Relaxed structures from a DFT study of interstitial H at the Σ3 (112)[1-10] symmetric tilt grain boundary in L12 Al3Sc

They can include metastable forms and reference structures, such as a clean host or a free molecule. Learned potentials proposed many of the starting structures, and made any amorphous part.

A periodic cell (Al180HSc60), relaxed in r2SCAN with the first 40 atoms held:
241
Lattice="11.5587 7.0782 0 -11.5587 7.0782 0 0 0 25.6101" pbc="T T T"
Sc 0 2.244 0.125
Sc 0 9.322 0.125
Al -7.167 4.613 0.354
Al -4.392 4.613 0.354
Al 4.392 4.613 0.354
Al 7.167 4.613 0.354
Al -1.486 4.699 0.416
Al 1.485 4.699 0.416
Al -1.486 11.777 0.416
Al 1.485 11.777 0.416
Sc -2.957 2.21 0.86
Sc 2.957 2.21 0.86
Al -5.78 9.195 0.866
Al 5.779 9.195 0.866
Sc -2.957 9.288 0.86
Sc 2.957 9.288 0.86
Al -10.169 7.025 1.826
Al -1.39 7.025 1.826
Al 1.39 7.025 1.826
Al 10.169 7.025 1.826
Al -7.186 6.944 1.862
Al -4.374 6.944 1.862
Al 4.373 6.943 1.862
Al 7.185 6.943 1.862
Al -5.78 4.835 23.697
Sc -2.883 4.805 23.654
Sc 2.883 4.805 23.654
Al 5.779 4.835 23.697
Sc -2.883 11.883 23.654
Sc 2.883 11.883 23.654
Al 0 4.733 23.753
Al 0 11.811 23.753
Al -9.997 7.127 24.718
Al -1.562 7.127 24.718
Al 1.562 7.127 24.718
Al 9.997 7.127 24.718
Al -7.208 7.172 24.718
Al -4.351 7.172 24.718
Al 4.351 7.172 24.718
Al 7.208 7.172 24.718
Al -2.899 4.569 2.745
Al 2.902 4.569 2.744
Al -2.9 11.647 2.745
Al 2.902 11.647 2.744
Sc -5.778 4.56 2.777
Sc 0.001 4.614 2.779
Sc 5.78 4.56 2.778
Sc 0.001 11.692 2.778
Al -1.423 2.217 3.41
Al 1.424 2.219 3.411
Al -1.422 9.295 3.41
Al 1.423 9.297 3.411
Al -7.222 9.276 3.471
Al -4.334 9.277 3.472
Al 4.336 9.276 3.471
Al 7.224 9.277 3.472
Sc -8.674 6.961 4.357
Al -5.778 6.957 4.355
Sc -2.882 6.963 4.358
Al 0.001 6.979 4.352
Sc 2.885 6.962 4.357
Al 5.78 6.957 4.355
Sc 8.676 6.963 4.357
Al 0.001 14.057 4.351
Al -7.223 4.606 5.228
Al -4.33 4.606 5.227
Al -1.442 4.617 5.224
Al 1.447 4.617 5.223
Al 4.335 4.606 5.229
Al 7.228 4.607 5.227
Al -1.442 11.696 5.223
Al 1.446 11.695 5.222
Al -2.88 2.248 5.987
Al 2.884 2.249 5.987
Sc 0.001 2.252 5.977
Sc -5.777 9.31 5.998
Al -2.879 9.326 5.987
Sc 0.001 9.331 5.975
Al 2.883 9.327 5.987
Sc 5.78 9.31 5.998
Al -7.229 6.947 6.858
Al -4.325 6.947 6.86
Al 4.328 6.946 6.859
Al 7.232 6.947 6.859
Al -10.117 6.96 6.868
Al -1.437 6.961 6.87
Al 1.441 6.959 6.87
Al 10.122 6.961 6.869
Al 0.002 11.69 7.748
Al -5.777 4.584 7.752
Sc -2.891 4.602 7.765
Al 0.002 4.611 7.751
Sc 2.896 4.602 7.765
Al 5.782 4.584 7.752
Sc -2.891 11.681 7.764
Sc 2.895 11.681 7.764
Al -1.431 2.236 8.477
Al 1.435 2.237 8.478
Al -7.226 9.29 8.468
Al -4.326 9.29 8.47
Al -1.429 9.314 8.477
Al 1.433 9.315 8.478
Al 4.329 9.29 8.469
Al 7.229 9.29 8.47
Sc -5.778 6.942 9.335
Sc 5.78 6.942 9.335
Al -8.653 6.947 9.383
Al -2.901 6.946 9.384
Al 2.905 6.946 9.384
Al 8.657 6.947 9.383
Sc 0.002 6.972 9.409
Sc 0.002 14.053 9.405
Al -1.494 4.687 10.381
Al 1.501 4.687 10.38
Al -1.49 11.767 10.373
Al 1.496 11.767 10.373
Al -7.197 4.654 10.482
Al -4.358 4.655 10.486
Al 4.364 4.655 10.485
Al 7.202 4.655 10.483
Sc -2.886 2.265 10.843
Sc 2.89 2.265 10.844
Sc -2.88 9.345 10.846
Sc 2.885 9.344 10.847
Al 0.002 2.341 10.946
Al -5.774 9.315 10.888
Al 5.777 9.314 10.888
Al 0.002 9.418 10.944
Al -9.997 7.026 11.912
Al -7.204 6.979 11.914
Al -4.352 6.977 11.913
Al -1.557 7.023 11.913
Al 1.56 7.024 11.912
Al 4.354 6.979 11.914
Al 7.207 6.978 11.912
Al 10 7.024 11.912
Sc 0.003 11.907 12.927
Sc 0.004 4.827 12.953
Al -1.491 2.371 13.209
Al 1.497 2.372 13.21
Al -7.157 9.536 13.154
Al -4.388 9.541 13.156
Al -1.481 9.452 13.216
Al 1.486 9.452 13.218
Al 4.391 9.541 13.157
Al 7.161 9.537 13.154
Sc -2.976 4.866 13.658
Sc 2.978 4.865 13.659
Al -5.786 4.958 13.662
Al 5.788 4.958 13.662
Sc -2.953 11.942 13.664
Sc 2.954 11.941 13.665
Al -10.171 7.133 14.627
Al -1.393 7.137 14.632
Al 1.397 7.136 14.632
Al 10.176 7.133 14.626
Al -7.188 7.211 14.663
Al -4.376 7.213 14.661
Al 4.38 7.213 14.661
Al 7.191 7.21 14.663
H 0 4.446 15.119
Al -2.908 2.506 15.541
Al 2.909 2.505 15.542
Al -2.898 9.586 15.549
Sc 0 2.502 15.573
Sc 0.001 9.55 15.582
Sc -5.775 9.593 15.581
Al 2.899 9.585 15.551
Sc 5.777 9.593 15.581
Al -1.42 11.941 16.213
Al 1.422 11.944 16.212
Al -1.485 4.844 16.274
Al 1.484 4.846 16.272
Al -7.229 4.877 16.277
Al -4.357 4.882 16.273
Al 4.358 4.879 16.275
Al 7.231 4.878 16.276
Al 0 7.163 17.14
Al 0 0.11 17.154
Sc -8.677 7.195 17.164
Al -5.785 7.199 17.16
Sc -2.889 7.188 17.158
Sc 2.889 7.186 17.16
Al 5.786 7.199 17.161
Sc 8.678 7.196 17.162
Al -1.444 2.465 18.025
Al 1.442 2.465 18.027
Al -4.333 9.548 18.033
Al -1.446 9.536 18.024
Al 1.446 9.534 18.025
Al 4.332 9.548 18.032
Al -7.229 9.554 18.03
Al 7.227 9.554 18.031
Sc -5.787 4.847 18.807
Al -2.894 4.831 18.811
Sc 0.001 4.824 18.796
Al 2.893 4.833 18.811
Sc 5.786 4.846 18.807
Al -2.879 11.906 18.79
Sc 0.001 11.903 18.777
Al 2.879 11.907 18.79
Al -10.121 7.193 19.675
Al -7.234 7.208 19.665
Al -4.329 7.206 19.666
Al -1.44 7.194 19.672
Al 1.439 7.193 19.673
Al 4.329 7.206 19.666
Al 7.234 7.208 19.664
Al 10.12 7.194 19.674
Sc -2.893 2.473 20.57
Al 0 2.46 20.558
Sc 2.892 2.473 20.57
Sc -2.893 9.549 20.566
Al 0 9.54 20.551
Sc 2.892 9.55 20.567
Al -5.779 9.57 20.558
Al 5.778 9.57 20.558
Al -1.433 4.836 21.289
Al 1.433 4.838 21.289
Al -7.232 4.862 21.278
Al -4.332 4.861 21.279
Al 4.333 4.861 21.28
Al 7.233 4.862 21.275
Al -1.431 11.914 21.283
Al 1.431 11.915 21.283
Sc -5.78 7.21 22.141
Sc 5.781 7.209 22.141
Sc 0 0.099 22.212
Al -8.656 7.205 22.192
Al -2.904 7.204 22.19
Sc 0 7.177 22.209
Al 2.904 7.204 22.19
Al 8.656 7.205 22.191
Al -1.495 2.384 23.181
Al 1.493 2.384 23.181
Al -1.495 9.462 23.178
Al 1.494 9.461 23.179
Al -7.2 9.495 23.294
Al -4.36 9.497 23.286
Al 4.359 9.495 23.288
Al 7.198 9.496 23.292

A periodic cell (Al180HSc60), relaxed in r2SCAN with the first 40 atoms held:
241
Lattice="11.5587 7.0782 0 -11.5587 7.0782 0 0 0 25.6101" pbc="T T T"
Sc 0 2.244 0.125
Sc 0 9.322 0.125
Al -7.167 4.613 0.354
Al -4.392 4.613 0.354
Al 4.392 4.613 0.354
Al 7.167 4.613 0.354
Al -1.486 4.699 0.416
Al 1.485 4.699 0.416
Al -1.486 11.777 0.416
Al 1.485 11.777 0.416
Sc -2.957 2.21 0.86
Sc 2.957 2.21 0.86
Al -5.78 9.195 0.866
Al 5.779 9.195 0.866
Sc -2.957 9.288 0.86
Sc 2.957 9.288 0.86
Al -10.169 7.025 1.826
Al -1.39 7.025 1.826
Al 1.39 7.025 1.826
Al 10.169 7.025 1.826
Al -7.186 6.944 1.862
Al -4.374 6.944 1.862
Al 4.373 6.943 1.862
Al 7.185 6.943 1.862
Al -5.78 4.835 23.697
Sc -2.883 4.805 23.654
Sc 2.883 4.805 23.654
Al 5.779 4.835 23.697
Sc -2.883 11.883 23.654
Sc 2.883 11.883 23.654
Al 0 4.733 23.753
Al 0 11.811 23.753
Al -9.997 7.127 24.718
Al -1.562 7.127 24.718
Al 1.562 7.127 24.718
Al 9.997 7.127 24.718
Al -7.208 7.172 24.718
Al -4.351 7.172 24.718
Al 4.351 7.172 24.718
Al 7.208 7.172 24.718
Al -2.898 4.572 2.742
Al 2.903 4.571 2.744
Al -2.898 11.65 2.744
Al 2.903 11.65 2.743
Sc -5.778 4.563 2.777
Sc 0.003 4.616 2.777
Sc 5.78 4.562 2.777
Sc 0.002 11.695 2.779
Al -1.42 2.219 3.407
Al 1.426 2.221 3.409
Al -1.42 9.298 3.407
Al 1.425 9.3 3.409
Al -7.221 9.278 3.469
Al -4.334 9.28 3.47
Al 4.338 9.278 3.468
Al 7.225 9.279 3.469
Al 0.004 6.983 4.349
Al 0.003 14.061 4.35
Sc -8.673 6.966 4.356
Al -5.778 6.963 4.353
Sc -2.88 6.966 4.355
Sc 2.887 6.966 4.356
Al 5.782 6.96 4.354
Sc 8.678 6.966 4.356
Al -7.223 4.611 5.225
Al -4.329 4.611 5.221
Al -1.438 4.621 5.216
Al 1.449 4.621 5.221
Al 4.337 4.612 5.228
Al 7.229 4.612 5.226
Al -1.44 11.701 5.222
Al 1.448 11.699 5.221
Al -2.877 2.252 5.982
Sc 0.004 2.257 5.975
Al 2.886 2.255 5.987
Sc -5.776 9.316 5.996
Al -2.877 9.332 5.984
Sc 0.004 9.335 5.974
Al 2.886 9.332 5.988
Sc 5.783 9.314 5.995
Al -10.115 6.967 6.868
Al -7.227 6.955 6.857
Al -4.324 6.957 6.853
Al -1.431 6.969 6.863
Al 1.445 6.965 6.868
Al 4.333 6.953 6.861
Al 7.234 6.954 6.857
Al 10.124 6.968 6.866
Al -5.772 4.595 7.737
Sc -2.88 4.612 7.738
Al 0.009 4.617 7.744
Al 0.006 11.697 7.745
Sc 2.899 4.609 7.764
Al 5.785 4.595 7.751
Sc -2.887 11.689 7.759
Sc 2.899 11.687 7.759
Al -1.427 2.245 8.476
Al 1.438 2.244 8.479
Al -7.225 9.298 8.469
Al -4.325 9.3 8.467
Al -1.424 9.322 8.473
Al 1.439 9.322 8.479
Al 4.336 9.301 8.472
Al 7.237 9.3 8.466
Sc -5.775 6.95 9.337
Sc 5.785 6.954 9.34
Al -8.653 6.953 9.382
Al -2.895 6.96 9.375
Sc 0.004 6.978 9.405
Al 2.909 6.956 9.385
Al 8.662 6.955 9.379
Sc 0.003 14.06 9.405
Al -7.195 4.66 10.45
Al -4.353 4.657 10.368
Al -1.492 4.689 10.354
Al 1.501 4.693 10.373
Al -1.483 11.774 10.362
Al 1.497 11.771 10.365
Al 4.363 4.662 10.479
Al 7.203 4.659 10.458
Sc -2.882 2.265 10.848
Sc -2.873 9.365 10.84
Al 0 2.346 10.947
Sc 2.89 2.268 10.85
Al -5.772 9.335 10.884
Al 5.792 9.341 10.899
Al 0.006 9.422 10.946
Sc 2.891 9.353 10.854
Al -9.994 7.026 11.915
Al -7.197 6.976 11.918
Al -4.338 7.025 11.891
Al -1.565 7.029 11.906
Al 1.562 7.027 11.915
Al 4.357 6.989 11.92
Al 7.215 6.954 11.918
Al 10.001 7.023 11.915
H -4.656 4.824 12.527
Sc -0.01 4.829 12.917
Sc 0.001 11.902 12.921
Al -1.489 2.381 13.222
Al 1.484 2.377 13.222
Al -1.486 9.446 13.217
Al 1.487 9.45 13.225
Al 7.179 9.442 13.189
Al -7.165 9.534 13.16
Al 4.399 9.548 13.172
Al -4.383 9.554 13.155
Sc -3.02 4.859 13.65
Sc 2.957 4.862 13.664
Al 5.782 4.957 13.678
Sc -2.949 11.937 13.678
Sc 2.945 11.937 13.681
Al -5.827 4.915 13.847
Al -10.174 7.128 14.632
Al -1.396 7.12 14.625
Al 1.379 7.121 14.63
Al 10.165 7.129 14.634
Al -7.191 7.21 14.666
Al -4.377 7.223 14.663
Al 4.369 7.208 14.67
Al 7.185 7.183 14.684
Al -2.902 9.576 15.549
Al -2.902 2.5 15.56
Sc -0.002 2.457 15.587
Al 2.896 2.505 15.552
Sc -0.004 9.537 15.585
Sc -5.781 9.597 15.581
Al 2.893 9.572 15.558
Sc 5.777 9.576 15.605
Al -1.435 4.851 16.212
Al 1.416 4.854 16.213
Al -1.424 11.931 16.224
Al 1.416 11.932 16.225
Al -7.253 4.858 16.318
Al -4.337 4.871 16.288
Al 4.331 4.872 16.28
Al 7.227 4.868 16.289
Al -0.003 0.092 17.161
Sc -8.68 7.188 17.167
Al -5.78 7.191 17.157
Sc -2.886 7.188 17.167
Al -0.005 7.169 17.155
Sc 2.877 7.183 17.167
Al 5.776 7.187 17.17
Sc 8.674 7.186 17.173
Al -1.446 2.453 18.032
Al 1.44 2.454 18.03
Al -7.229 9.543 18.031
Al -4.336 9.542 18.035
Al -1.448 9.533 18.029
Al 1.44 9.531 18.032
Al 4.326 9.539 18.046
Al 7.225 9.541 18.046
Sc -5.781 4.839 18.811
Al -2.882 4.824 18.801
Sc -0.003 4.819 18.781
Al 2.877 4.823 18.795
Sc 5.776 4.839 18.808
Al -2.884 11.899 18.799
Sc -0.003 11.897 18.787
Al 2.875 11.902 18.803
Al -10.122 7.189 19.678
Al -7.233 7.203 19.667
Al -4.329 7.202 19.667
Al -1.442 7.19 19.675
Al 1.435 7.188 19.677
Al 4.322 7.199 19.671
Al 7.229 7.201 19.672
Al 10.117 7.189 19.68
Sc -2.895 2.469 20.573
Al -0.002 2.46 20.557
Sc 2.891 2.468 20.569
Sc -2.896 9.547 20.572
Al -0.003 9.537 20.556
Sc 2.889 9.546 20.575
Al -5.781 9.565 20.559
Al 5.777 9.565 20.564
Al -1.433 4.834 21.285
Al 1.43 4.834 21.285
Al -7.231 4.858 21.28
Al -4.33 4.859 21.28
Al 4.327 4.857 21.279
Al 7.228 4.859 21.279
Al -1.434 11.912 21.287
Al 1.429 11.913 21.287
Sc -5.78 7.208 22.141
Sc 5.778 7.207 22.145
Sc -0.001 0.097 22.214
Al -8.656 7.203 22.191
Al -2.904 7.203 22.191
Sc -0.002 7.176 22.213
Al 2.901 7.202 22.192
Al 8.654 7.203 22.192
Al -1.495 2.384 23.18
Al 1.493 2.383 23.18
Al -1.496 9.461 23.18
Al 1.493 9.461 23.182
Al -7.201 9.494 23.29
Al -4.361 9.496 23.29
Al 4.357 9.494 23.292
Al 7.198 9.496 23.291

A slab (Al180HSc60, net moment 0.4 μB), relaxed in r2SCAN with the first 40 atoms held:
241
Lattice="11.5587 7.0782 0 -11.5587 7.0782 0 0 0 37.88" pbc="T T F"
Sc -2.837 4.815 17.928
Sc 2.929 4.818 17.918
Sc -2.837 11.892 17.928
Sc 2.929 11.896 17.918
Al -5.735 4.847 17.97
Al 0.047 4.75 18.023
Al 5.824 4.847 17.97
Al 0.047 11.828 18.023
Al -9.948 7.14 18.99
Al -1.516 7.138 18.99
Al 1.611 7.14 18.99
Al 10.043 7.139 18.99
Al -7.164 7.185 18.992
Al -4.304 7.18 18.992
Al 4.395 7.185 18.992
Al 7.255 7.18 18.992
Sc 0.047 2.251 20.009
Sc 0.047 9.329 20.009
Al -7.126 4.617 20.231
Al -4.346 4.615 20.234
Al 4.433 4.617 20.231
Al 7.213 4.615 20.234
Al -1.445 4.704 20.295
Al 1.534 4.707 20.292
Al -1.445 11.782 20.295
Al 1.534 11.785 20.292
Sc -2.911 2.212 20.728
Sc 2.998 2.212 20.741
Al -5.736 9.197 20.747
Al 5.823 9.198 20.747
Sc -2.911 9.29 20.728
Sc 2.998 9.29 20.741
Al -7.139 6.947 21.748
Al 4.42 6.946 21.748
Al -10.132 7.026 21.709
Al -1.352 7.026 21.714
Al 1.427 7.026 21.709
Al 10.207 7.026 21.714
Al -4.331 6.947 21.751
Al 7.228 6.947 21.751
Al -2.554 7.116 6.48
Al 9.019 7.129 6.471
Al 0.125 0.629 6.571
H 1.651 4.215 6.648
Al 0.096 7.721 6.592
Al -5.464 7.093 6.695
Al 6.101 7.124 6.681
Al 1.728 9.639 7.118
Al -1.631 2.531 7.19
Al 1.784 2.461 7.172
Al 4.437 9.39 7.229
Al -1.669 9.6 7.18
Al -7.093 9.4 7.25
Al -4.282 9.441 7.29
Al 7.301 9.452 7.278
Sc -0.035 4.991 7.48
Sc -0.046 12.048 7.467
Al -5.757 4.732 7.978
Sc 3.015 4.794 8.037
Al 5.793 4.755 7.982
Sc 3.024 11.893 8.017
Sc -2.982 4.823 8.109
Sc -2.985 11.908 8.1
Al -10.036 7.155 8.835
Al 1.558 7.199 8.782
Al -7.166 7.209 8.928
Al -1.417 7.207 8.917
Al 4.4 7.19 8.919
Al 10.149 7.207 8.911
Al -4.235 7.229 9.048
Al 7.326 7.233 9.041
Sc 0.071 2.491 9.69
Al 2.962 2.463 9.733
Al 2.953 9.528 9.698
Sc 0.059 9.572 9.677
Al -2.836 2.463 9.78
Al -2.843 9.543 9.78
Sc 5.837 9.543 9.84
Sc -5.723 9.549 9.851
Al -1.356 4.869 10.489
Al 1.456 4.88 10.461
Al -1.352 11.949 10.485
Al 1.461 11.945 10.466
Al -7.191 4.84 10.567
Al -4.291 4.84 10.612
Al 4.365 4.843 10.579
Al 7.272 4.843 10.612
Al 0.063 0.134 11.387
Sc -8.63 7.206 11.434
Al 0.063 7.217 11.377
Sc 2.933 7.208 11.427
Al -5.739 7.195 11.454
Sc -2.831 7.194 11.476
Al 5.82 7.198 11.452
Sc 8.73 7.194 11.475
Al 1.486 2.495 12.239
Al 1.485 9.57 12.231
Al -1.377 2.486 12.255
Al -7.182 9.548 12.302
Al -4.283 9.548 12.312
Al 4.376 9.548 12.294
Al 7.277 9.548 12.31
Al -1.378 9.566 12.251
Sc -5.737 4.841 13.088
Al -2.827 4.826 13.087
Al 2.92 4.837 13.068
Sc 5.824 4.843 13.09
Sc 0.05 4.854 13.051
Al -2.826 11.904 13.089
Sc 0.05 11.929 13.053
Al 2.92 11.911 13.066
Al -10.072 7.216 13.931
Al -7.195 7.213 13.938
Al -1.385 7.216 13.941
Al 1.488 7.217 13.928
Al 4.365 7.215 13.937
Al 10.173 7.215 13.944
Al -4.278 7.212 13.951
Al 7.281 7.214 13.951
Sc -2.842 2.479 14.847
Al 0.047 2.48 14.8
Sc 2.935 2.484 14.836
Al -5.736 9.573 14.823
Sc -2.843 9.557 14.847
Al 0.046 9.557 14.798
Sc 2.935 9.562 14.833
Al 5.824 9.572 14.818
Al -7.185 4.868 15.548
Al 1.476 4.853 15.547
Al 4.373 4.87 15.548
Al 1.476 11.929 15.548
Al -1.383 4.85 15.554
Al -4.282 4.866 15.555
Al 7.278 4.867 15.555
Al -1.383 11.926 15.556
Sc -5.735 7.218 16.416
Sc 5.824 7.219 16.415
Sc 0.046 0.117 16.476
Al -8.611 7.218 16.455
Al -2.857 7.215 16.464
Sc 0.046 7.195 16.475
Al 2.947 7.219 16.454
Al 8.702 7.215 16.465
Al 1.543 9.474 17.45
Al -1.449 2.395 17.455
Al 1.543 2.396 17.451
Al -1.449 9.473 17.455
Al -7.156 9.506 17.56
Al -4.309 9.503 17.575
Al 4.403 9.506 17.56
Al 7.25 9.503 17.574
Al -2.857 4.576 22.625
Al 2.944 4.574 22.623
Al -2.857 11.655 22.625
Al 2.944 11.652 22.623
Sc -5.739 4.563 22.656
Sc 0.046 4.615 22.651
Sc 5.82 4.563 22.656
Sc 0.046 11.694 22.651
Al -1.382 2.222 23.289
Al 1.465 2.219 23.291
Al -1.382 9.3 23.289
Al 1.465 9.298 23.291
Al 7.268 9.28 23.35
Al -7.175 9.281 23.356
Al -4.29 9.28 23.35
Al 4.383 9.28 23.356
Sc -8.63 6.974 24.237
Al -5.73 6.966 24.233
Al 0.036 6.984 24.223
Sc 2.929 6.974 24.237
Al 5.828 6.966 24.233
Al 0.036 14.062 24.223
Sc -2.843 6.971 24.262
Sc 8.715 6.971 24.262
Al -7.177 4.61 25.11
Al -4.293 4.61 25.101
Al -1.399 4.611 25.089
Al 1.488 4.612 25.1
Al 4.381 4.61 25.11
Al 7.265 4.61 25.101
Al -1.399 11.689 25.089
Al 1.488 11.691 25.1
Al -2.841 2.235 25.895
Sc 0.035 2.249 25.861
Al 2.933 2.243 25.914
Sc -5.723 9.32 25.879
Al -2.841 9.313 25.895
Sc 0.035 9.328 25.861
Al 2.933 9.321 25.914
Sc 5.836 9.32 25.879
Al -10.111 6.968 26.729
Al -7.14 6.963 26.731
Al 1.448 6.968 26.728
Al 4.419 6.963 26.731
Al -4.29 6.959 26.797
Al -1.398 6.962 26.791
Al 7.269 6.959 26.797
Al 10.16 6.962 26.791
Sc -2.843 4.563 27.541
Sc -2.843 11.641 27.541
Al -5.717 4.586 27.65
Al 0.028 4.587 27.639
Sc 2.933 4.627 27.608
Al 5.842 4.586 27.65
Al 0.029 11.666 27.639
Sc 2.933 11.706 27.608
Al 1.449 2.273 28.44
Al -1.379 9.305 28.45
Al -7.139 9.352 28.442
Al 1.449 9.352 28.44
Al 4.42 9.352 28.442
Al -1.379 2.227 28.45
Al -4.306 9.303 28.455
Al 7.253 9.303 28.455
Al -8.625 7.112 28.992
Al 2.934 7.113 28.991
Al -2.844 6.848 29.329
Al 8.715 6.848 29.329
Sc -5.774 6.954 29.366
Sc 0.089 6.952 29.363
Sc 5.785 6.954 29.366
Sc 0.089 14.031 29.363
Al -7.058 4.491 30.185
Al -4.261 4.541 30.177
Al -1.426 4.542 30.18
Al 1.365 4.492 30.178
Al 4.501 4.49 30.185
Al 7.298 4.541 30.177
Al -1.426 11.62 30.18
Al 1.366 11.57 30.177
Sc -2.841 2.107 30.911
Sc 2.938 2.116 30.923
Al 0.013 2.339 30.922
Sc -2.84 9.185 30.911
Sc 2.938 9.194 30.923
Al -5.701 9.417 30.928
Al 0.013 9.418 30.922
Al 5.857 9.417 30.928
Al -8.633 6.219 31.405
Al 2.927 6.218 31.403
